Relaxed structures: Pnma Ca2Ge(100) on P42/mnm TiO2(100)

1 cell of Ca2Ge(100) on 3 of TiO2(100), with [010] along [010]; the film is strained by −1.4% and −4.9% in the plane and +2.3% along its normal. The learned potential PET-MAD placed the film on the substrate, for up to three pairs of terminations. DFT then relaxed up to 6 Å on each side of the interface, with the rest of the substrate held and the rest of the film rigid, and the same atoms of each slab alone.

The interface (24 Ca, 12 Ge, 48 O and 24 Ti atoms), relaxed in r2SCAN+rVV10:
108
Lattice="0 4.5875 0 -8.8722 0 0 0 0 56" pbc="T T F"
O -5.917 1.715 6.823
O -2.959 1.715 6.823
O -0.002 1.715 6.823
Ti -7.397 2.211 7.797
Ti -4.44 2.211 7.797
Ti -1.482 2.211 7.797
O -8.87 3.413 8.579
O -5.912 3.413 8.579
O -2.955 3.413 8.579
O -7.392 1.005 9.166
O -4.435 1.005 9.166
O -1.478 1.005 9.166
Ti -5.925 4.555 10.039
Ti -2.967 4.555 10.039
Ti -0.01 4.555 10.039
O -7.394 3.74 10.934
O -4.437 3.74 10.934
O -1.479 3.74 10.934
O -5.914 1.45 11.448
O -2.957 1.45 11.448
O 0.001 1.45 11.448
Ti -7.394 2.294 12.353
Ti -4.436 2.294 12.353
Ti -1.479 2.294 12.353
O -5.915 3.192 13.251
O -2.957 3.192 13.251
O 0 3.192 13.251
O -7.394 0.898 13.748
O -4.436 0.898 13.748
O -1.479 0.898 13.748
Ti -5.915 0 14.646
Ti -2.957 0 14.646
Ti 0 0 14.646
O -7.394 3.689 15.544
O -4.436 3.689 15.544
O -1.479 3.689 15.544
O -5.915 1.396 16.042
O -2.957 1.396 16.042
O 0 1.396 16.042
Ti -7.394 2.294 16.94
Ti -4.436 2.294 16.94
Ti -1.479 2.294 16.94
O -5.915 3.192 17.838
O -2.957 3.192 17.838
O 0 3.192 17.838
O -7.394 0.898 18.336
O -4.436 0.898 18.336
O -1.479 0.898 18.336
Ti -5.915 0 19.234
Ti -2.957 0 19.234
Ti 0 0 19.234
O -7.391 3.706 20.167
O -4.439 3.705 20.162
O -1.478 3.697 20.152
O -8.866 1.391 20.686
O -5.918 1.41 20.673
O -2.96 1.382 20.693
Ti -7.385 2.296 21.539
Ti -4.451 2.299 21.51
Ti -1.472 2.301 21.474
O -2.952 3.298 22.437
O -5.913 3.295 22.519
O -0.008 3.298 22.46
O -4.46 1.087 23.044
O -7.379 1.077 23.062
O -1.469 1.115 23.053
Ti -2.95 0.015 23.662
Ti -0.021 4.567 23.733
Ti -5.914 4.527 23.837
O -7.451 4.039 24.887
O -1.491 4.011 24.876
O -4.354 4.055 24.86
Ca -3.052 3.525 26.631
Ca -8.454 3.568 26.858
Ge -1.414 1.269 28.142
Ge -5.907 3.52 28.505
Ca -4.214 1.237 29.083
Ca -7.777 1.248 29.875
Ca -1.865 3.548 30.313
Ca -5.496 3.539 31.455
Ge -3.846 1.244 32.173
Ge -8.294 3.538 32.229
Ca -1.053 1.244 32.949
Ca -6.41 1.258 33.96
Ca -3.258 3.533 34.299
Ca -8.614 3.55 35.307
Ge -1.366 1.251 36.027
Ge -5.803 3.546 36.13
Ca -4.175 1.255 36.844
Ca -7.691 1.24 37.853
Ca -1.974 3.55 38.194
Ca -5.486 3.537 39.203
Ge -3.862 1.244 39.928
Ge -8.294 3.538 40.022
Ca -1.053 1.244 40.742
Ca -6.41 1.258 41.752
Ca -3.258 3.533 42.092
Ca -8.614 3.55 43.099
Ge -1.366 1.251 43.819
Ge -5.803 3.546 43.922
Ca -4.158 1.249 44.594
Ca -7.688 1.251 45.659
Ca -1.938 3.545 46.081
Ca -5.354 3.544 46.917
Ge -3.785 1.249 47.577
Ge -8.182 3.545 48.09
Ca -1.194 1.25 48.817
Ca -6.428 1.252 49.2

The strained slab of Pnma Ca2Ge(100) alone (24 Ca and 12 Ge atoms), relaxed in r2SCAN+rVV10:
36
Lattice="0 4.5875 0 -8.8722 0 0 0 0 35.84" pbc="T T F"
Ca -3.213 3.533 6.753
Ca -8.445 3.532 7.093
Ge -1.466 1.239 7.879
Ge -5.867 3.533 8.359
Ca -4.302 1.24 9.002
Ca -7.741 1.239 9.826
Ca -1.96 3.531 10.291
Ca -5.514 3.536 11.324
Ge -3.841 1.241 12.037
Ge -8.305 3.531 12.116
Ca -1.063 1.237 12.836
Ca -6.42 1.252 13.847
Ca -3.268 3.527 14.186
Ca -8.624 3.543 15.194
Ge -1.376 1.244 15.914
Ge -5.814 3.539 16.016
Ca -4.185 1.248 16.731
Ca -7.702 1.233 17.74
Ca -1.984 3.543 18.081
Ca -5.496 3.53 19.09
Ge -3.873 1.237 19.815
Ge -8.305 3.531 19.908
Ca -1.063 1.237 20.628
Ca -6.42 1.252 21.639
Ca -3.268 3.527 21.979
Ca -8.624 3.543 22.986
Ge -1.376 1.244 23.706
Ge -5.814 3.539 23.808
Ca -4.168 1.242 24.481
Ca -7.698 1.245 25.546
Ca -1.948 3.538 25.968
Ca -5.364 3.537 26.804
Ge -3.795 1.243 27.464
Ge -8.192 3.539 27.977
Ca -1.205 1.243 28.704
Ca -6.439 1.246 29.087
